Relaxed surfaces of WTaTe4 (Pmn21)

Miller indices refer to the conventional cell with roughly a = 3.5 Å, b = 6.5 Å, c = 13.7 Å. A slab's termination, or an adsorbate's site, needn't be the most stable one. Unless it was free, the lattice is the bulk crystal's, which may come from another functional.

A (001) slab (2 Ta, 8 Te and 2 W atoms), relaxed in r2SCAN+rVV10 with the first 4 atoms held:
12
Lattice="3.5402 0 0 0 6.4839 0 0 0 25.8914" pbc="T T F"
Te 1.77 2.189 10.922
Te 0 5.419 11.617
Te 0 2.112 14.274
Te 1.77 5.233 14.941
Te 1.77 4.357 7.455
Te 0 1.247 8.058
W 0 3.766 9.444
Ta 1.77 6.091 9.608
W 1.77 2.728 16.253
Ta 0 0.402 16.426
Te 0 4.294 17.8
Te 1.77 1.09 18.447

A (111) slab (10 Ta, 40 Te and 10 W atoms), relaxed in r2SCAN+rVV10 with the first 21 atoms held:
60
Lattice="7.3875 0 0 1.6965 13.998 0 0 0 29.9478" pbc="T T F"
Te 5.848 9.773 12.453
Te 2.049 10.436 12.545
Te 5.068 6.151 13.26
Te 1.363 6.83 13.409
Te 6.984 2.534 13.509
Te 3.395 3.171 13.714
Te 7.764 12.926 14.244
Te 4.081 13.603 14.404
W 5.529 11.295 14.69
Ta 1.099 4.458 14.789
W 5.605 4.184 15.182
Ta 2.648 11.372 15.162
Te 4.151 9.083 15.483
Te 7.739 9.746 15.575
Te 3.371 5.461 16.29
Te 7.054 6.14 16.438
Te 5.287 1.844 16.539
Te 1.699 2.481 16.743
Te 6.067 12.236 17.273
Te 2.384 12.913 17.434
W 3.833 10.606 17.72
Te 3.058 4.518 7.217
Te 6.876 5.867 7.547
Te 3.904 13.802 7.738
Te 6.021 0.546 7.81
Ta 4.574 5.673 9.052
W 1.753 12.759 9.106
Ta 6.174 12.829 9.209
W 1.694 5.536 9.263
Te 7.679 10.552 9.377
Te 3.952 11.064 9.372
Te 6.934 6.962 10.303
Te 3.164 7.548 10.34
Te 1.243 3.214 10.393
Te 5.125 3.672 10.658
Te 4.051 0.32 11.368
Te 2.072 13.812 11.397
W 7.207 11.978 11.711
Ta 2.776 5.126 11.801
Ta 4.317 12.054 12.108
W 7.297 4.85 12.162
Ta 6.795 3.785 17.855
Ta 8.358 10.686 18.149
W 3.923 3.506 18.174
Te 2.508 8.357 18.498
Te 6.018 8.913 18.494
Te 1.67 5.014 19.316
Te 3.507 1.143 19.543
Te 5.377 5.439 19.595
Te 7.22 1.636 19.703
Te 4.187 11.619 20.367
W 2.045 9.852 20.593
Te 7.956 12.134 20.576
W 2.05 2.967 20.801
Ta 4.942 3.089 20.786
Ta 6.544 9.886 20.863
Te 8.065 7.968 21.889
Te 4.24 9.255 22.231
Te 7.242 2.814 22.461
Te 3.413 3.945 22.818

A (011) slab (4 Ta, 16 Te and 4 W atoms), relaxed in r2SCAN+rVV10 with the first 10 atoms held:
24
Lattice="3.5402 0 0 0 15.1106 0 0 0 26.9688" pbc="T T F"
W 1.77 6.729 11.596
Ta 1.77 14.177 11.788
Te 0 12.079 12.048
Te 0 1.124 12.637
Te 1.77 8.997 13.307
Te 0 6.06 13.662
Te 1.77 14.104 14.689
Te 1.77 3.065 15.171
Ta 0 8.356 15.438
W 0 1.017 15.476
Te 1.77 5.739 7.385
Te 1.77 11.587 8.449
Te 1.77 0.186 9.2
Ta 0 5.668 9.538
W 0 13.291 9.652
Te 0 8.299 10.191
Te 1.77 4.058 10.956
Te 0 11.054 16.188
Te 1.77 6.807 16.923
W 1.77 9.448 17.474
Ta 1.77 1.913 17.616
Te 0 14.898 17.945
Te 0 3.673 18.868
Te 0 9.402 19.551

A (112) slab (10 Ta, 40 Te and 10 W atoms), relaxed in r2SCAN+rVV10 with the first 24 atoms held:
60
Lattice="7.3875 0 0 3.3931 14.9969 0 0 0 29.8088" pbc="T T F"
W 7.302 2.888 12.249
Te 6.984 0.321 13.106
Te 9.46 11.638 13.096
W 7.226 9.951 13.204
Te 3.395 0.904 13.434
Te 5.777 12.269 13.39
Te 5.848 7.625 13.534
Te 5.068 3.914 13.592
Ta 4.345 9.931 13.682
Te 2.049 8.255 13.758
Te 1.363 4.55 13.875
Ta 1.099 1.948 14.748
W 5.605 1.6 15.077
Te 7.764 10.351 15.924
Te 8.68 14.031 15.934
W 5.529 8.664 16.032
Te 4.081 10.981 16.218
Te 5.092 14.613 16.262
Te 3.371 2.627 16.42
Te 4.151 6.337 16.362
Ta 2.648 8.644 16.51
Te 7.739 6.968 16.586
Te 7.054 3.262 16.703
Ta 6.79 0.66 17.576
Te 3.069 3.535 7.346
Te 6.869 4.693 7.939
Ta 4.58 4.216 9.409
W 1.693 4.065 9.56
Te 3.842 12.389 9.572
Te 7.612 13.145 9.793
Te 1.232 1.567 10.231
Te 5.119 1.92 10.563
Te 7.599 8.929 10.633
W 9.052 11.132 10.653
Te 6.934 5.285 10.844
Te 3.913 9.443 10.788
Ta 6.113 11.215 10.94
Te 3.159 5.835 11.006
Ta 2.773 3.191 11.971
W 3.923 0.326 17.866
Te 6.911 12.718 18.715
W 3.824 7.409 18.826
Te 6.024 9.132 18.767
Te 3.237 13.197 18.955
Te 2.351 9.719 19.061
Te 2.502 5.063 19.226
Te 1.67 1.562 19.295
Te 6.002 5.602 19.313
Ta 8.33 7.409 19.286
Te 5.392 1.926 19.642
W 5.457 14.246 20.317
Ta 8.352 14.377 20.321
W 2.039 6.217 21.536
Te 4.178 8.005 21.61
Ta 6.548 6.208 21.804
Te 7.953 8.476 21.92
Te 3.263 13.735 21.908
Te 8.058 4.148 22.514
Te 6.822 14.765 22.496
Te 4.243 5.432 23.094

A (012) slab (6 Ta, 24 Te and 6 W atoms), relaxed in r2SCAN+rVV10 with the first 19 atoms held:
36
Lattice="3.5402 0 0 0 18.827 0 0 0 31.3366" pbc="T T F"
Te 1.77 3.966 12.151
W 1.77 10.802 12.314
Te 1.77 8.081 12.623
Te 1.77 18.773 12.959
W 0 2.114 13.077
Te 1.77 13.489 13.234
Te 0 10.809 14.485
Ta 1.77 3.579 14.88
Te 0 5.799 15.047
Te 0 16.289 15.212
Ta 0 13.543 15.459
Te 0 1.666 15.78
Te 1.77 8.432 16.851
W 1.77 15.268 17.014
Te 1.77 12.547 17.324
Te 1.77 4.412 17.66
W 0 6.58 17.778
Te 1.77 17.956 17.935
Te 0 15.275 19.186
Te 1.77 18.126 7.4
Te 1.77 14.383 7.918
W 0 16.39 8.493
Te 1.77 8.433 8.694
Ta 1.77 17.937 10.216
Te 0 1.357 10.305
Te 0 11.823 10.478
Ta 0 9.116 10.74
Te 0 16.027 11.156
Ta 1.77 8.09 19.535
Te 0 2.003 19.991
Ta 0 18.038 20.123
Te 0 10.144 20.199
Te 0 6.165 20.504
W 1.77 0.887 21.72
Te 1.77 17.029 22.012
Te 0 1.521 23.697

A (010) slab (4 Ta, 16 Te and 4 W atoms), relaxed in r2SCAN+rVV10 with the first 12 atoms held:
24
Lattice="3.5402 0 0 0 13.6487 0 0 0 29.973" pbc="T T F"
Ta 0 13.469 12.144
Te 1.77 11.462 12.809
Te 0 8.138 12.995
Te 0 1.98 13.856
Te 1.77 5.333 13.934
W 1.77 0 14.46
W 0 6.824 15.513
Te 0 12.158 16.039
Te 1.77 8.805 16.117
Te 1.77 1.314 16.978
Te 0 4.638 17.164
Ta 1.77 6.644 17.829
Te 1.77 5.796 7.215
W 0 6.749 9.059
Te 1.77 8.764 9.524
Te 1.77 0.829 10.227
Te 0 4.597 10.686
Ta 1.77 6.644 11.357
Ta 0 13.468 18.616
Te 1.77 11.422 19.287
Te 0 7.653 19.746
Te 0 1.939 20.449
W 1.77 13.574 20.914
Te 0 12.621 22.758

A (110) slab (8 Ta, 32 Te and 8 W atoms), relaxed in r2SCAN+rVV10 with the first 18 atoms held:
48
Lattice="7.3875 0 0 0 13.6487 0 0 0 27.7992" pbc="T T F"
W 7.302 6.825 11.822
Te 0.376 1.491 12.074
Te 4.081 2.187 12.08
Te 5.068 8.315 12.618
Te 1.363 9.011 12.612
W 5.529 0 12.87
Ta 2.648 0.18 13.314
Te 6.984 4.844 13.664
Te 3.395 5.51 13.722
Te 4.151 11.668 14.135
Te 0.352 12.335 14.077
Ta 1.099 7.004 14.485
W 5.605 6.825 14.929
Te 6.067 1.491 15.181
Te 2.384 2.187 15.187
Te 3.371 8.315 15.726
Te 7.054 9.011 15.72
W 3.833 0 15.978
Te 3.101 5.29 7.102
Te 6.911 6.585 7.11
Te 2.095 0.316 8.521
Te 5.888 1.66 8.595
Ta 4.621 6.843 8.618
W 1.724 6.754 8.845
Te 3.202 8.964 9.408
Te 6.976 8.419 9.483
W 7.259 13.637 10.086
Ta 4.398 0.198 10.29
Te 1.248 4.798 10.519
Te 5.141 5.296 10.663
Te 5.825 11.622 10.981
Te 2.145 12.188 11
Ta 2.783 6.99 11.425
Ta 0.964 0.166 16.374
Te 5.31 4.798 16.818
Te 1.603 5.364 16.799
Te 5.994 12.121 17.137
Te 2.499 11.622 17.28
Ta 6.737 7.022 17.509
W 3.876 6.813 17.714
Te 4.159 1.595 18.317
Te 0.546 2.14 18.392
W 2.023 13.579 18.954
Ta 6.514 0.018 19.181
Te 5.247 8.485 19.204
Te 1.652 7.14 19.278
Te 0.647 12.115 20.697
Te 4.224 13.409 20.689

A (130) slab (14 Ta, 56 Te and 14 W atoms), relaxed in r2SCAN+rVV10:
84
Lattice="12.4435 0 0 0 13.6487 0 0 0 28.6873" pbc="T T F"
Te 3.951 5.552 7.235
Te 12.239 8.063 7.402
Te 8.759 1.387 7.942
Te 4.409 12.703 7.919
W 1.913 6.852 8.315
Ta 6.587 0.171 8.948
Te 7.241 5.838 9.129
Te 9.077 7.993 9.118
Ta 4.634 7 9.401
Te 2.951 9.092 9.414
Te 0.798 4.789 9.51
Te 11.815 1.06 9.696
W 11.457 6.821 9.815
Te 1.207 12.547 9.765
W 9.248 0.1 10.217
Te 5.485 2.249 10.208
Te 7.583 11.659 10.221
Ta 3.633 0.19 10.462
Te 10.15 4.835 11.036
Ta 1.704 7.036 10.95
Te 12.29 9.014 11.19
Te 6.188 8.492 11.28
Te 4.083 5.415 11.43
W 8.405 6.843 11.62
W 6.243 13.612 11.647
Te 2.354 2.178 11.824
Te 4.408 11.665 11.919
Te 10.721 12.136 11.872
Te 8.531 1.693 12.069
Ta 0.558 0.154 12.268
Ta 11.119 6.957 12.63
Te 7.186 4.91 12.996
Te 3.07 8.396 13.139
Te 9.274 8.946 13.079
Te 1.067 5.476 13.204
W 3.231 0.033 13.338
W 5.399 6.9 13.496
Te 11.777 2.178 13.639
Te 1.422 11.704 13.786
Te 7.573 12.247 13.776
Te 5.577 1.497 13.858
Ta 9.972 0.137 14.046
Ta 8.074 6.962 14.642
Te 0.027 8.321 14.829
Te 4.181 4.88 14.901
Te 10.474 5.423 14.912
Te 6.269 9.002 15.048
W 0.204 0.075 15.191
W 2.372 6.857 15.349
Te 2.534 1.572 15.549
Te 4.536 12.3 15.484
Te 8.773 2.121 15.608
Te 10.861 11.735 15.692
Ta 6.928 0.133 16.058
Ta 5.045 6.978 16.42
Te 9.516 8.517 16.619
Te 1.195 4.841 16.768
Te 7.326 5.311 16.816
Te 3.249 9.002 16.864
W 11.804 6.788 17.04
W 9.641 0.019 17.067
Te 1.52 12.239 17.257
Te 11.859 1.668 17.407
Te 5.757 2.19 17.497
Ta 3.9 0.212 17.737
Te 7.897 11.659 17.651
Ta 1.97 7.014 18.225
Te 10.464 4.835 18.466
W 8.799 6.924 18.47
Te 0.118 9.074 18.479
Te 4.396 5.723 18.922
W 6.59 13.645 18.872
Te 6.232 7.885 18.991
Te 4.806 11.613 19.177
Ta 0.969 0.175 19.287
Te 2.652 2.267 19.273
Te 8.97 1.169 19.57
Te 10.806 12.662 19.559
Ta 11.46 6.996 19.74
W 3.69 0.028 20.372
Te 9.288 8.211 20.746
Te 1.194 5.879 20.768
Te 5.807 1.239 21.285
Te 1.653 12.376 21.452

A (032) slab (12 Ta, 48 Te and 12 W atoms), relaxed in r2SCAN+rVV10 with the first 42 atoms held:
72
Lattice="3.5402 0 0 0 42.9506 0 0 0 31.3354" pbc="T T F"
Te 0 19.453 12.514
W 0 24.571 12.632
Te 1.77 26.641 12.609
Te 0 8.015 12.805
Ta 1.77 10.129 12.833
Te 1.77 15.164 12.775
Te 0 1.833 13.583
Te 1.77 4.79 13.631
Ta 0 31.845 13.595
Te 1.77 37.642 13.637
W 1.77 17.747 13.688
Te 0 12.051 13.955
Te 0 34.422 14.575
W 0 39.54 14.692
Te 1.77 41.611 14.67
Te 1.77 30.134 14.835
Te 0 22.985 14.865
Ta 1.77 25.098 14.894
Te 0 16.802 15.644
Ta 0 3.864 15.655
Te 1.77 9.661 15.697
Te 1.77 19.76 15.692
W 1.77 32.716 15.749
Te 0 27.021 16.016
Te 0 6.441 16.635
Te 1.77 13.629 16.73
W 0 11.559 16.752
Te 1.77 2.152 16.896
Te 0 37.954 16.926
Ta 1.77 40.068 16.954
Ta 0 18.834 17.716
Te 0 31.772 17.704
W 1.77 4.735 17.809
Te 1.77 24.63 17.758
Te 1.77 34.729 17.752
Te 0 41.99 18.076
Te 0 21.41 18.696
W 0 26.528 18.813
Te 1.77 28.599 18.79
Te 0 9.973 18.986
Ta 1.77 12.087 19.015
Te 1.77 17.122 18.956
Te 1.77 36.022 7.098
Te 1.77 2.346 7.329
Te 1.77 39.551 8.395
W 0 37.49 8.564
Te 1.77 8.02 9.171
Te 1.77 17.237 9.401
Ta 0 1.988 9.454
Te 1.77 11.592 10.422
Te 0 4.511 10.455
Te 1.77 0.203 10.645
W 0 9.543 10.596
Te 0 35.939 10.772
Ta 1.77 38.091 10.787
Te 1.77 23.105 11.156
Ta 0 16.919 11.534
Te 1.77 32.228 11.462
W 1.77 2.768 11.635
Te 0 40.014 11.889
W 1.77 19.69 19.836
Ta 0 33.8 19.764
Te 0 4.507 19.866
Te 0 13.647 20.513
Te 0 36.374 20.874
Te 1.77 32.054 21.019
Te 0 24.964 21.086
Ta 1.77 27.116 21.054
Te 0 19.431 21.899
W 1.77 34.595 21.924
Te 0 28.685 22.539
Te 0 34.241 23.97

A (023) slab (10 Ta, 40 Te and 10 W atoms), relaxed in r2SCAN+rVV10 with the first 36 atoms held:
60
Lattice="3.5402 0 0 0 33.519 0 0 0 31.6045" pbc="T T F"
Ta 0 11.373 12.301
Te 0 14.127 12.442
Te 1.77 30.274 12.73
Te 1.77 6.118 12.962
Ta 1.77 20.23 12.97
Te 1.77 2.024 13.199
Te 0 22.404 13.447
W 0 4.155 13.62
Te 0 18.21 13.593
Te 0 27.444 13.594
Te 1.77 10.126 14.007
W 1.77 12.864 14.083
Ta 0 30.014 14.941
Te 0 32.768 15.082
Te 1.77 15.395 15.371
Ta 1.77 5.352 15.611
Te 1.77 24.759 15.603
Te 1.77 20.665 15.84
Te 0 7.526 16.087
Te 0 3.332 16.233
Te 0 12.566 16.234
W 0 22.795 16.26
Te 1.77 28.767 16.647
W 1.77 31.505 16.723
Ta 0 15.136 17.581
Te 0 17.889 17.722
Te 1.77 0.517 18.011
Te 1.77 9.881 18.243
Ta 1.77 23.993 18.251
Te 1.77 5.787 18.48
Te 0 26.167 18.728
W 0 7.917 18.901
Te 0 21.973 18.873
Te 0 31.207 18.874
Te 1.77 13.888 19.288
W 1.77 16.627 19.363
Te 1.77 25.999 7.491
Te 1.77 2.162 7.603
Te 1.77 31.903 7.597
W 0 0.291 8.444
Ta 0 26.321 9.62
Te 0 29.03 9.797
Te 1.77 17.098 10.136
Te 1.77 11.005 10.174
Te 1.77 20.883 10.227
Ta 1.77 1.585 10.365
Te 0 3.797 10.768
W 0 18.986 11.021
Te 0 33.083 11.032
Te 1.77 24.991 11.299
W 1.77 27.737 11.455
Ta 0 0.291 20.189
Te 0 3.075 20.449
Ta 1.77 9.168 20.851
Te 0 17.038 21.392
Te 0 7.128 21.545
Te 0 11.117 21.781
Te 1.77 32.548 21.919
W 1.77 1.728 22.005
Te 0 2.078 24.051

A (021) slab (8 Ta, 32 Te and 8 W atoms), relaxed in r2SCAN+rVV10 with the first 26 atoms held:
48
Lattice="3.5402 0 0 0 28.057 0 0 0 31.1421" pbc="T T F"
Te 0 24.483 12.197
W 1.77 2.126 12.349
Ta 0 16.193 13.291
Te 1.77 21.971 13.758
Te 0 7.263 13.907
Ta 1.77 9.369 14.091
Te 0 1.04 14.229
Te 1.77 14.395 14.402
Te 1.77 3.986 14.495
Te 0 18.691 14.458
W 0 23.786 14.95
Te 1.77 25.853 15.08
Te 0 11.204 15.351
W 1.77 16.903 15.503
Ta 0 2.914 16.445
Te 1.77 8.692 16.913
Te 0 22.041 17.061
Ta 1.77 24.147 17.245
Te 0 15.818 17.384
Te 1.77 1.116 17.556
Te 0 5.412 17.612
Te 1.77 18.764 17.649
W 0 10.507 18.104
Te 1.77 12.574 18.234
Te 0 25.982 18.505
W 1.77 3.624 18.657
Te 1.77 20.867 7.114
Te 1.77 2.027 8.023
W 0 22.216 8.69
Te 1.77 24.284 8.679
Ta 0 1.513 10.116
Te 1.77 7.536 10.285
Te 0 20.5 10.772
Ta 1.77 22.646 10.953
Te 1.77 16.734 11.193
Te 1.77 27.701 11.17
Te 0 3.953 11.303
W 0 8.951 11.817
Te 1.77 11.007 11.794
Ta 0 17.689 19.588
Te 0 8.78 20.255
Ta 1.77 10.929 20.382
Te 0 3.245 20.692
Te 1.77 15.856 20.712
Te 0 20.175 20.881
W 1.77 18.324 21.8
Te 0 12.383 21.98
Te 0 17.823 23.815
